Relaxed crystal structures

Ti2AgN (P-3m1), relaxed in r2SCAN:
{"group": "P-3m1", "cell": {"a": 2.993, "c": 14.055}, "sites": [["Ti", "2d", "1/3", "2/3", 0.0868], ["Ti", "2d", "1/3", "2/3", 0.7493], ["Ag", "2d", "1/3", "2/3", 0.4152], ["N", "2c", 0, 0, 0.1701]]}

Ti2AuN (P4/nmm), relaxed in r2SCAN:
{"group": "P4/nmm", "origin": 2, "cell": {"a": 2.986, "c": 12.021}, "sites": [["Ti", "2c", 0.25, 0.25, 0.2596], ["Ti", "2c", 0.25, 0.25, 0.9188], ["Au", "2c", 0.25, 0.25, 0.5872], ["N", "2c", 0.25, 0.25, 0.0914]]}

Ti2AuN (Cmcm), relaxed in revTPSS:
{"group": "Cmcm", "cell": {"a": 2.98, "b": 16.412, "c": 4.289}, "sites": [["Ti", "4c", 0, 0.1123, 0.25], ["Ti", "4c", 0, 0.2852, 0.25], ["Au", "4c", 0, 0.4507, 0.25], ["N", "4c", 0, 0.6996, 0.25]]}

Ti2SbN (Cmcm), relaxed in r2SCAN:
{"group": "Cmcm", "cell": {"a": 3.036, "b": 21.189, "c": 4.137}, "sites": [["Ti", "4c", 0, 0.1439, 0.25], ["Ti", "4c", 0, 0.2796, 0.25], ["Sb", "4c", 0, 0.4221, 0.25], ["N", "4c", 0, 0.7129, 0.25]]}

Ti2SnN (Cmcm), relaxed in r2SCAN:
{"group": "Cmcm", "cell": {"a": 2.981, "b": 20.81, "c": 4.176}, "sites": [["Ti", "4c", 0, 0.1426, 0.25], ["Ti", "4c", 0, 0.2811, 0.25], ["Sn", "4c", 0, 0.4276, 0.25], ["N", "4c", 0, 0.712, 0.25]]}

Ti2InN (P-3m1), relaxed in r2SCAN:
{"group": "P-3m1", "cell": {"a": 3.063, "c": 14.459}, "sites": [["Ti", "2d", "1/3", "2/3", 0.0843], ["Ti", "2d", "1/3", "2/3", 0.7585], ["In", "2d", "1/3", "2/3", 0.4051], ["N", "2c", 0, 0, 0.1631]]}

Ti2ZnN (P-3m1), relaxed in revTPSS:
{"group": "P-3m1", "cell": {"a": 2.975, "c": 13.414}, "sites": [["Ti", "2d", "1/3", "2/3", 0.0906], ["Ti", "2d", "1/3", "2/3", 0.7364], ["Zn", "2d", "1/3", "2/3", 0.4246], ["N", "2c", 0, 0, 0.1783]]}

Ti2ZnN (C2/m), relaxed in r2SCAN:
{"group": "C2/m", "cell": {"a": 5.133, "b": 3.003, "c": 13.446, "beta": 92.42}, "sites": [["Ti", "4i", 0.2904, 0, 0.0901], ["Ti", "4i", 0.3564, 0, 0.7377], ["Zn", "4i", 0.3253, 0, 0.4243], ["N", "4i", 0.9675, 0, 0.1781]]}

Ti2GaN (Cmcm), relaxed in revTPSS:
{"group": "Cmcm", "cell": {"a": 2.98, "b": 16.184, "c": 4.162}, "sites": [["Ti", "4c", 0, 0.1094, 0.25], ["Ti", "4c", 0, 0.2889, 0.25], ["Ga", "4c", 0, 0.4559, 0.25], ["N", "4c", 0, 0.7011, 0.25]]}

Ti2ZnN (Cmcm), relaxed in revTPSS:
{"group": "Cmcm", "cell": {"a": 2.981, "b": 16.126, "c": 4.142}, "sites": [["Ti", "4c", 0, 0.1108, 0.25], ["Ti", "4c", 0, 0.289, 0.25], ["Zn", "4c", 0, 0.4593, 0.25], ["N", "4c", 0, 0.6993, 0.25]]}

Ti2BN (Pmmm), relaxed in revTPSS:
{"group": "Pmmm", "cell": {"a": 3.116, "b": 3.003, "c": 17.065}, "sites": [["Ti", "1a", 0, 0, 0], ["Ti", "2t", 0.5, 0.5, 0.1171], ["Ti", "2s", 0.5, 0, 0.2598], ["Ti", "2r", 0, 0.5, 0.3743], ["Ti", "1d", 0.5, 0, 0.5], ["B", "2q", 0, 0, 0.1595], ["B", "2r", 0, 0.5, 0.2178], ["N", "1f", 0.5, 0.5, 0], ["N", "2s", 0.5, 0, 0.3796], ["N", "1g", 0, 0.5, 0.5]]}

Ti2BN (Cmcm), relaxed in r2SCAN:
{"group": "Cmcm", "cell": {"a": 3.131, "b": 51.156, "c": 3.012}, "sites": [["Ti", "4c", 0, 0.024, 0.25], ["Ti", "4c", 0, 0.4372, 0.25], ["Ti", "4c", 0, 0.1019, 0.25], ["Ti", "4c", 0, 0.8502, 0.25], ["Ti", "4c", 0, 0.6885, 0.25], ["Ti", "4c", 0, 0.7713, 0.25], ["B", "4c", 0, 0.4904, 0.25], ["B", "4c", 0, 0.3839, 0.25], ["B", "4c", 0, 0.6354, 0.25], ["N", "4c", 0, 0.0629, 0.25], ["N", "4c", 0, 0.8108, 0.25], ["N", "4c", 0, 0.7296, 0.25]]}

Ti2BN (R-3m), relaxed in r2SCAN:
{"group": "R-3m", "cell": {"a": 3.008, "c": 31.254}, "sites": [["Ti", "6c", 0, 0, 0.0519], ["Ti", "6c", 0, 0, 0.2056], ["B", "6c", 0, 0, 0.3324], ["N", "6c", 0, 0, 0.4261]]}

Ti2BN (P21/m), relaxed in r2SCAN:
{"group": "P2_1/m", "cell": {"a": 5.173, "b": 3.002, "c": 10.578, "beta": 89.21}, "sites": [["Ti", "2e", 0.2518, 0.25, 0.1529], ["Ti", "2e", 0.2625, 0.25, 0.8501], ["Ti", "2e", 0.5712, 0.25, 0.3857], ["Ti", "2e", 0.9068, 0.25, 0.6081], ["B", "2e", 0.5828, 0.25, 0.0042], ["B", "2e", 0.9172, 0.25, 0.0004], ["N", "2e", 0.2496, 0.25, 0.5016], ["N", "2e", 0.585, 0.25, 0.7283]]}

Ti2BN (P-3m1), relaxed in r2SCAN:
{"group": "P-3m1", "cell": {"a": 3.012, "c": 10.45}, "sites": [["Ti", "2c", 0, 0, 0.1561], ["Ti", "2d", "1/3", "2/3", 0.3792], ["B", "2d", "1/3", "2/3", 0.0023], ["N", "2d", "1/3", "2/3", 0.723]]}
